Relaxed structures from a DFT study of the reaction Ru(CH2CHCHCH2)(PhEt)* → Ru(PhEt)* + CH2CHCHCH2* on Ru(0001) precovered with 10.1 H per nm²

They can include metastable forms and reference structures, such as a clean host or a free molecule. Learned potentials proposed many of the starting structures, and made any amorphous part.

A slab (H16Ru100), relaxed in rev-vdW-DF2 with the first 50 atoms held:
116
Lattice="13.5531 0 0 -6.7765 11.7373 0 0 0 25" pbc="T T F"
Ru 0 1.565 6
Ru 2.711 1.565 6
Ru 5.421 1.565 6
Ru 8.132 1.565 6
Ru 10.842 1.565 6
Ru -1.355 3.912 6
Ru 1.355 3.912 6
Ru 4.066 3.912 6
Ru 6.777 3.912 6
Ru 9.487 3.912 6
Ru -2.711 6.26 6
Ru 0 6.26 6
Ru 2.711 6.26 6
Ru 5.421 6.26 6
Ru 8.132 6.26 6
Ru -4.066 8.607 6
Ru -1.355 8.607 6
Ru 1.355 8.607 6
Ru 4.066 8.607 6
Ru 6.776 8.607 6
Ru -5.421 10.955 6
Ru -2.711 10.955 6
Ru 0 10.955 6
Ru 2.711 10.955 6
Ru 5.421 10.955 6
Ru 1.355 0.782 8.138
Ru 4.066 0.782 8.138
Ru 6.777 0.782 8.138
Ru 9.487 0.782 8.138
Ru 12.198 0.782 8.138
Ru 0 3.13 8.138
Ru 2.711 3.13 8.138
Ru 5.421 3.13 8.138
Ru 8.132 3.13 8.138
Ru 10.843 3.13 8.138
Ru -1.355 5.477 8.138
Ru 1.355 5.477 8.138
Ru 4.066 5.477 8.138
Ru 6.777 5.477 8.138
Ru 9.487 5.477 8.138
Ru -2.711 7.825 8.138
Ru 0 7.825 8.138
Ru 2.711 7.825 8.138
Ru 5.421 7.825 8.138
Ru 8.132 7.825 8.138
Ru -4.066 10.172 8.138
Ru -1.355 10.172 8.138
Ru 1.355 10.172 8.138
Ru 4.066 10.172 8.138
Ru 6.777 10.172 8.138
Ru -1.355 3.918 10.249
Ru 8.14 6.256 10.25
Ru -0.002 1.564 10.272
Ru 2.71 1.563 10.262
Ru 5.424 1.564 10.264
Ru 8.134 1.565 10.274
Ru 10.841 1.568 10.255
Ru 1.354 3.91 10.263
Ru 4.068 3.912 10.263
Ru 6.779 3.914 10.267
Ru 9.493 3.912 10.267
Ru -2.71 6.258 10.269
Ru -0.003 6.258 10.258
Ru 2.71 6.261 10.27
Ru 5.426 6.257 10.264
Ru -4.066 8.604 10.266
Ru -1.356 8.607 10.258
Ru 1.356 8.607 10.267
Ru 4.067 8.606 10.272
Ru 6.782 8.605 10.263
Ru -5.416 10.953 10.267
Ru -2.712 10.956 10.256
Ru -0.001 10.957 10.269
Ru 2.71 10.953 10.263
Ru 5.423 10.954 10.265
Ru 12.174 0.785 12.341
Ru -0.032 3.148 12.343
Ru 10.866 3.134 12.338
Ru -1.366 5.475 12.324
Ru 6.813 5.501 12.343
Ru 9.488 5.485 12.324
Ru -2.709 7.815 12.327
Ru 8.143 7.795 12.342
Ru 1.331 0.797 12.395
Ru 4.063 0.76 12.388
Ru 6.782 0.781 12.395
Ru 9.528 0.781 12.366
Ru 2.693 3.143 12.388
Ru 5.443 3.137 12.39
Ru 8.149 3.16 12.368
Ru 1.321 5.473 12.362
Ru 4.086 5.491 12.391
Ru -0.033 7.804 12.361
Ru 2.712 7.825 12.393
Ru 5.441 7.811 12.365
Ru -4.041 10.138 12.368
Ru -1.375 10.141 12.363
Ru 1.373 10.182 12.39
Ru 4.069 10.193 12.367
Ru 6.761 10.16 12.392
H 8.148 0.001 13.426
H 13.536 0.01 13.423
H 4.062 2.346 13.402
H 1.329 2.366 13.424
H 6.783 2.368 13.428
H 9.536 2.385 13.418
H 2.693 4.691 13.414
H 5.447 4.703 13.418
H 1.304 7.019 13.42
H 4.082 7.03 13.437
H -5.398 9.352 13.409
H -0.044 9.362 13.412
H 2.706 9.407 13.434
H 5.442 9.396 13.432
H -4.061 11.727 13.413
H -1.376 11.721 13.42
